Relaxed crystal structures

BaSrO2 (I41/amd), relaxed in HSE06:
{"group": "I4_1/amd", "origin": 1, "cell": {"a": 5.352, "c": 10.697}, "sites": [["Sr", "4a", 0, 0, 0], ["Ba", "4b", 0, 0, 0.5], ["O", "8e", 0, 0, 0.2384]]}

BaSrO2 (I41/amd), relaxed in r2SCAN:
{"group": "I4_1/amd", "origin": 1, "cell": {"a": 5.36, "c": 10.719}, "sites": [["Sr", "4a", 0, 0, 0], ["Ba", "4b", 0, 0, 0.5], ["O", "8e", 0, 0, 0.238]]}

SrCaO2 (I41/amd), relaxed in HSE06:
{"group": "I4_1/amd", "origin": 1, "cell": {"a": 4.999, "c": 9.921}, "sites": [["Ca", "4a", 0, 0, 0], ["Sr", "4b", 0, 0, 0.5], ["O", "8e", 0, 0, 0.2402]]}

BaSrO2 (Pmmn), relaxed in r2SCAN:
{"group": "Pmmn", "origin": 2, "cell": {"a": 3.762, "b": 5.36, "c": 7.619}, "sites": [["Ba", "2a", 0.25, 0.25, 0.1307], ["Sr", "2a", 0.25, 0.25, 0.6184], ["O", "2b", 0.25, 0.75, 0.145], ["O", "2b", 0.25, 0.75, 0.6134]]}

BaSrO2 (Pmmn), relaxed in HSE06:
{"group": "Pmmn", "origin": 2, "cell": {"a": 3.76, "b": 5.351, "c": 7.596}, "sites": [["Ba", "2a", 0.25, 0.25, 0.1311], ["Sr", "2a", 0.25, 0.25, 0.6188], ["O", "2b", 0.25, 0.75, 0.1438], ["O", "2b", 0.25, 0.75, 0.6136]]}

BaSrO2 (Fd-3m), relaxed in HSE06:
{"group": "Fd-3m", "origin": 2, "cell": {"a": 10.685}, "sites": [["Ba", "16c", 0, 0, 0], ["Sr", "16d", 0.5, 0.5, 0.5], ["O", "32e", 0.2549, 0.2549, 0.2549]]}

BaSrO2 (P63/mmc), relaxed in HSE06:
{"group": "P6_3/mmc", "cell": {"a": 3.713, "c": 12.53}, "sites": [["Ba", "2c", "1/3", "2/3", 0.25], ["Sr", "2a", 0, 0, 0], ["O", "4f", "1/3", "2/3", 0.617]]}

BaSrO2 (R-3m), relaxed in HSE06:
{"group": "R-3m", "cell": {"a": 3.714, "c": 37.571}, "sites": [["Ba", "6c", 0, 0, 0.3775], ["Sr", "6c", 0, 0, 0.2058], ["O", "3a", 0, 0, 0], ["O", "6c", 0, 0, 0.0885], ["O", "3b", 0, 0, 0.5]]}
